Relaxed structures: RuAl(110) on MoC(10−10) (tungsten carbide structure)

The metal film is strained to fit the substrate, and the learned potential PET-MAD placed it. DFT then relaxed the substrate's upper half and the film's two nearest planes, with the rest of the film rigid.

The substrate's slab alone (36 C and 36 Mo atoms), relaxed in r2SCAN+rVV10:
72
Lattice="-8.7179 0 0 2.906 -8.4446 0 0 0 27.5064" pbc="T T F"
C -5.808 -8.444 5.5
C -2.901 -8.444 5.5
C 0.005 -8.444 5.5
C -5.808 -5.629 5.5
C -2.901 -5.629 5.5
C 0.005 -5.629 5.5
C -5.808 -2.814 5.5
C -2.901 -2.814 5.5
C 0.005 -2.814 5.5
Mo -4.354 -7.036 5.885
Mo -1.448 -7.036 5.885
Mo 1.458 -7.036 5.885
Mo -7.26 -4.221 5.885
Mo -4.354 -4.221 5.885
Mo -1.448 -4.221 5.885
Mo -7.26 -1.406 5.885
Mo -4.354 -1.406 5.885
Mo -1.448 -1.406 5.885
Mo -5.812 -5.63 8.004
Mo -2.906 -5.63 8.004
Mo 0 -5.63 8.004
Mo -5.812 -2.815 8.004
Mo -2.906 -2.815 8.004
Mo 0 -2.815 8.004
Mo -5.812 0 8.004
Mo -2.906 0 8.004
Mo 0 0 8.004
C -4.359 -7.037 8.832
C -1.453 -7.037 8.832
C 1.453 -7.037 8.832
C -4.359 -4.222 8.832
C -1.453 -4.222 8.832
C 1.453 -4.222 8.832
C -7.265 -1.407 8.832
C -4.359 -1.407 8.832
C -1.453 -1.407 8.832
Mo -4.359 -5.63 10.523
Mo -1.453 -5.63 10.523
Mo 1.453 -5.63 10.523
Mo -7.265 -2.815 10.523
Mo -4.359 -2.815 10.523
Mo -1.453 -2.815 10.523
Mo -7.265 -0.001 10.523
Mo -4.359 -0.001 10.523
Mo -1.453 -0.001 10.523
C -5.812 -7.038 11.349
C -2.906 -7.038 11.349
C 0 -7.038 11.349
C -5.812 -4.223 11.349
C -2.906 -4.223 11.349
C 0 -4.223 11.349
C -5.812 -1.408 11.349
C -2.906 -1.408 11.349
C 0 -1.408 11.349
Mo -5.812 -5.631 13.059
Mo -2.906 -5.631 13.059
Mo 0 -5.631 13.059
Mo -5.812 -2.816 13.059
Mo -2.906 -2.816 13.059
Mo 0 -2.816 13.059
Mo -5.812 -0.001 13.059
Mo -2.906 -0.001 13.059
Mo 0 -0.001 13.059
C -4.359 -7.038 13.657
C -1.453 -7.038 13.657
C 1.453 -7.038 13.657
C -4.359 -4.223 13.657
C -1.453 -4.223 13.657
C 1.453 -4.223 13.657
C -7.265 -1.408 13.657
C -4.359 -1.408 13.657
C -1.453 -1.408 13.657

The strained film alone (24 Al and 24 Ru atoms), relaxed in r2SCAN+rVV10:
48
Lattice="-8.7179 0 0 2.906 -8.4446 0 0 0 27.5064" pbc="T T F"
Al -4.621 -8.271 15.946
Ru 1.675 -7.567 15.921
Al -0.747 -6.864 15.946
Ru -3.168 -6.16 15.921
Al -5.59 -5.456 15.946
Ru 0.706 -4.753 15.921
Al -1.715 -4.049 15.946
Ru -4.137 -3.345 15.921
Al -6.559 -2.641 15.946
Ru -0.262 -1.938 15.921
Al -2.684 -1.234 15.946
Ru -5.106 -0.53 15.921
Ru -0.263 -8.271 18.041
Al -2.684 -7.568 18.041
Ru -5.106 -6.864 18.041
Al 1.19 -6.16 18.041
Ru -1.231 -5.457 18.041
Al -3.653 -4.753 18.041
Ru -6.075 -4.049 18.041
Al 0.222 -3.345 18.041
Ru -2.2 -2.642 18.041
Al -4.622 -1.938 18.041
Ru -7.043 -1.234 18.041
Al -0.747 -0.53 18.041
Al -4.622 -8.272 20.136
Ru 1.675 -7.568 20.136
Al -0.747 -6.864 20.136
Ru -3.169 -6.16 20.136
Al -5.59 -5.457 20.136
Ru 0.706 -4.753 20.136
Al -1.716 -4.049 20.136
Ru -4.137 -3.345 20.136
Al -6.559 -2.642 20.136
Ru -0.263 -1.938 20.136
Al -2.684 -1.234 20.136
Ru -5.106 -0.531 20.136
Ru -0.263 -8.271 22.241
Al -2.684 -7.568 22.241
Ru -5.106 -6.864 22.241
Al 1.19 -6.16 22.241
Ru -1.231 -5.457 22.241
Al -3.653 -4.753 22.241
Ru -6.075 -4.049 22.241
Al 0.222 -3.346 22.241
Ru -2.2 -2.642 22.241
Al -4.622 -1.938 22.241
Ru -7.043 -1.234 22.241
Al -0.747 -0.531 22.241
